Relaxed surfaces of PtGaO4 (I41md)

Miller indices refer to the conventional cell with roughly a = 6.5 Å, c = 6.2 Å. A slab's termination, or an adsorbate's site, needn't be the most stable one. Unless it was free, the lattice is the bulk crystal's, which may come from another functional.

A (100) slab with C added as an adsorbate (1 C, 6 Ga, 24 O and 6 Pt atoms, net moment 2.9 μB), relaxed in RPBE with the first 22 atoms held:
37
Lattice="6.2674 0 0 0 6.5103 0 0 0 23.2634" pbc="T T F"
O 1.42 0 5.803
O 4.732 0 5.87
O 3.134 2.021 6.887
O 3.134 4.489 6.887
Ga 3.057 0 6.989
O 6.219 2.029 7.02
O 6.219 4.481 7.02
Pt 6.25 0 7.094
Pt 1.589 3.255 7.16
Ga 4.63 3.255 7.23
O 1.558 0 8.335
O 4.659 0 8.382
O 1.516 3.255 9.122
O 4.637 3.255 9.12
Ga 1.487 0 10.382
Pt 4.701 0 10.382
O 3.096 1.256 10.382
O 6.242 1.274 10.382
Pt 3.118 3.255 10.382
Ga 6.129 3.255 10.382
O 6.242 5.237 10.382
O 3.096 5.254 10.382
O 1.456 3.255 11.611
O 4.686 3.255 11.713
O 1.634 0 12.43
O 4.731 0 12.382
Pt 1.925 3.255 13.466
Pt 0.043 0 13.619
Ga 4.745 3.255 13.592
Ga 3.13 0 13.835
O 3.304 2.016 14.136
O 3.304 4.494 14.136
O 1.43 0 14.918
O 4.853 0 14.868
O 5.697 2.08 21.093
C 5.697 3.255 21.093
O 5.697 4.43 21.093

A (100) slab with C added as an adsorbate (1 C, 6 Ga, 24 O and 6 Pt atoms, net moment 3.2 μB), relaxed in RPBE with the first 22 atoms held:
37
Lattice="6.2674 0 0 0 6.5103 0 0 0 23.2634" pbc="T T F"
O 1.42 0 5.803
O 4.732 0 5.87
O 3.134 2.021 6.887
O 3.134 4.489 6.887
Ga 3.057 0 6.989
O 6.219 2.029 7.02
O 6.219 4.481 7.02
Pt 6.25 0 7.094
Pt 1.589 3.255 7.16
Ga 4.63 3.255 7.23
O 1.558 0 8.335
O 4.659 0 8.382
O 1.516 3.255 9.122
O 4.637 3.255 9.12
Ga 1.487 0 10.382
Pt 4.701 0 10.382
O 3.096 1.256 10.382
O 6.242 1.274 10.382
Pt 3.118 3.255 10.382
Ga 6.129 3.255 10.382
O 6.242 5.237 10.382
O 3.096 5.254 10.382
O 1.569 3.046 11.679
O 4.627 3.217 11.719
O 1.518 0.06 12.418
O 4.603 0.123 12.454
Ga 3.001 1.191 12.539
Ga 4.627 3.477 13.596
Pt 6.232 0.139 13.766
Pt 1.395 3.497 13.937
O 6.151 2.157 13.968
O 3.111 2.369 13.965
O 6.049 4.663 14.052
O 2.902 4.841 14.204
C 2.785 5.983 14.926
O 1.596 0.023 15.127
O 3.827 6.494 15.386

A (100) slab with O added as an adsorbate (6 Ga, 25 O and 6 Pt atoms, net moment 7 μB), relaxed in RPBE with the first 22 atoms held:
37
Lattice="6.2674 0 0 0 6.5103 0 0 0 23.2634" pbc="T T F"
O 1.42 0 5.803
O 4.732 0 5.87
O 3.134 2.021 6.887
O 3.134 4.489 6.887
Ga 3.057 0 6.989
O 6.219 2.029 7.02
O 6.219 4.481 7.02
Pt 6.25 0 7.094
Pt 1.589 3.255 7.16
Ga 4.63 3.255 7.23
O 1.558 0 8.335
O 4.659 0 8.382
O 1.516 3.255 9.122
O 4.637 3.255 9.12
Ga 1.487 0 10.382
Pt 4.701 0 10.382
O 3.096 1.256 10.382
O 6.242 1.274 10.382
Pt 3.118 3.255 10.382
Ga 6.129 3.255 10.382
O 6.242 5.237 10.382
O 3.096 5.254 10.382
O 4.639 3.255 11.618
O 1.533 3.256 11.681
O 1.534 0.001 12.42
O 4.644 0 12.37
Ga 4.591 3.256 13.498
Pt 6.22 0 13.654
O 6.17 2.024 13.658
O 6.169 4.486 13.658
Ga 3.029 0 13.768
O 3.118 2.011 13.788
Pt 1.541 3.255 13.764
O 3.116 4.501 13.786
O 4.704 0 14.876
O 1.381 0 14.95
O 1.441 3.255 15.582

A (100) slab with O added as an adsorbate (6 Ga, 25 O and 6 Pt atoms, net moment 5.4 μB), relaxed in RPBE with the first 22 atoms held:
37
Lattice="6.2674 0 0 0 6.5103 0 0 0 23.2634" pbc="T T F"
O 1.42 0 5.803
O 4.732 0 5.87
O 3.134 2.021 6.887
O 3.134 4.489 6.887
Ga 3.057 0 6.989
O 6.219 2.029 7.02
O 6.219 4.481 7.02
Pt 6.25 0 7.094
Pt 1.589 3.255 7.16
Ga 4.63 3.255 7.23
O 1.558 0 8.335
O 4.659 0 8.382
O 1.516 3.255 9.122
O 4.637 3.255 9.12
Ga 1.487 0 10.382
Pt 4.701 0 10.382
O 3.096 1.256 10.382
O 6.242 1.274 10.382
Pt 3.118 3.255 10.382
Ga 6.129 3.255 10.382
O 6.242 5.237 10.382
O 3.096 5.254 10.382
O 4.63 3.323 11.633
O 1.53 3.379 11.648
O 4.646 6.247 12.357
O 1.52 6.377 12.532
O 6.103 1.947 13.361
Ga 4.547 3.285 13.533
O 3.116 1.923 13.558
Ga 3.115 6.419 13.617
Pt 6.164 0.003 13.722
Pt 1.489 3.085 13.7
O 6.171 4.384 14.005
O 3.021 4.401 14.056
O 4.62 0.051 14.886
O 1.32 0.631 15.183
O 1.264 1.953 15.478

A (100) slab with CO added as an adsorbate (1 C, 6 Ga, 25 O and 6 Pt atoms, net moment 5.5 μB), relaxed in RPBE with the first 22 atoms held:
38
Lattice="6.2674 0 0 0 6.5103 0 0 0 23.2634" pbc="T T F"
O 1.42 0 5.803
O 4.732 0 5.87
O 3.134 2.021 6.887
O 3.134 4.489 6.887
Ga 3.057 0 6.989
O 6.219 2.029 7.02
O 6.219 4.481 7.02
Pt 6.25 0 7.094
Pt 1.589 3.255 7.16
Ga 4.63 3.255 7.23
O 1.558 0 8.335
O 4.659 0 8.382
O 1.516 3.255 9.122
O 4.637 3.255 9.12
Ga 1.487 0 10.382
Pt 4.701 0 10.382
O 3.096 1.256 10.382
O 6.242 1.274 10.382
Pt 3.118 3.255 10.382
Ga 6.129 3.255 10.382
O 6.242 5.237 10.382
O 3.096 5.254 10.382
O 1.548 3.259 11.619
O 4.651 3.285 11.651
O 1.539 6.472 12.413
O 4.659 6.502 12.435
Ga 4.769 3.02 13.478
Ga 3.03 0.12 13.616
Pt 0.029 6.361 13.7
Pt 1.633 3.19 13.835
O 6.252 4.358 13.8
O 0.029 1.896 13.871
O 3.241 1.993 13.973
O 3.335 4.522 14.092
O 1.508 6.378 14.927
O 4.528 6.163 15.082
C 4.016 4.948 15.334
O 4.063 4.273 16.32

A (100) slab with CO added as an adsorbate (1 C, 6 Ga, 25 O and 6 Pt atoms, net moment 3.2 μB), relaxed in RPBE with the first 22 atoms held:
38
Lattice="6.2674 0 0 0 6.5103 0 0 0 23.2634" pbc="T T F"
O 1.42 0 5.803
O 4.732 0 5.87
O 3.134 2.021 6.887
O 3.134 4.489 6.887
Ga 3.057 0 6.989
O 6.219 2.029 7.02
O 6.219 4.481 7.02
Pt 6.25 0 7.094
Pt 1.589 3.255 7.16
Ga 4.63 3.255 7.23
O 1.558 0 8.335
O 4.659 0 8.382
O 1.516 3.255 9.122
O 4.637 3.255 9.12
Ga 1.487 0 10.382
Pt 4.701 0 10.382
O 3.096 1.256 10.382
O 6.242 1.274 10.382
Pt 3.118 3.255 10.382
Ga 6.129 3.255 10.382
O 6.242 5.237 10.382
O 3.096 5.254 10.382
O 1.521 3.255 11.66
O 4.64 3.255 11.668
O 1.479 0 12.409
O 4.699 0 12.405
Ga 3.063 0 13.347
Ga 4.57 3.255 13.561
Pt 1.521 3.255 13.651
Pt 6.225 0 13.801
O 3.109 1.942 13.897
O 6.19 2.025 13.875
O 6.19 4.486 13.875
O 3.109 4.568 13.897
O 0.996 0 15.523
O 5.058 0 15.459
C 6.132 0 16.302
O 6.104 0 17.505

A (100) slab (6 Ga, 24 O and 6 Pt atoms, net moment 5.3 μB), relaxed in RPBE with the first 22 atoms held:
36
Lattice="6.2674 0 0 0 6.5103 0 0 0 23.2634" pbc="T T F"
O 1.42 0 5.803
O 4.732 0 5.87
O 3.134 2.021 6.887
O 3.134 4.489 6.887
Ga 3.057 0 6.989
O 6.219 2.029 7.02
O 6.219 4.481 7.02
Pt 6.25 0 7.094
Pt 1.589 3.255 7.16
Ga 4.63 3.255 7.23
O 1.558 0 8.335
O 4.659 0 8.382
O 1.516 3.255 9.122
O 4.637 3.255 9.12
Ga 1.487 0 10.382
Pt 4.701 0 10.382
O 3.096 1.256 10.382
O 6.242 1.274 10.382
Pt 3.118 3.255 10.382
Ga 6.129 3.255 10.382
O 6.242 5.237 10.382
O 3.096 5.254 10.382
O 1.517 3.261 11.641
O 4.637 3.254 11.644
O 1.558 0.001 12.428
O 4.659 0 12.381
Ga 4.629 3.256 13.534
Pt 1.588 3.255 13.604
Pt 6.249 0 13.67
O 6.218 2.029 13.744
O 6.218 4.481 13.743
Ga 3.056 0.001 13.773
O 3.133 2.021 13.877
O 3.133 4.49 13.878
O 4.731 0 14.894
O 1.419 0 14.961
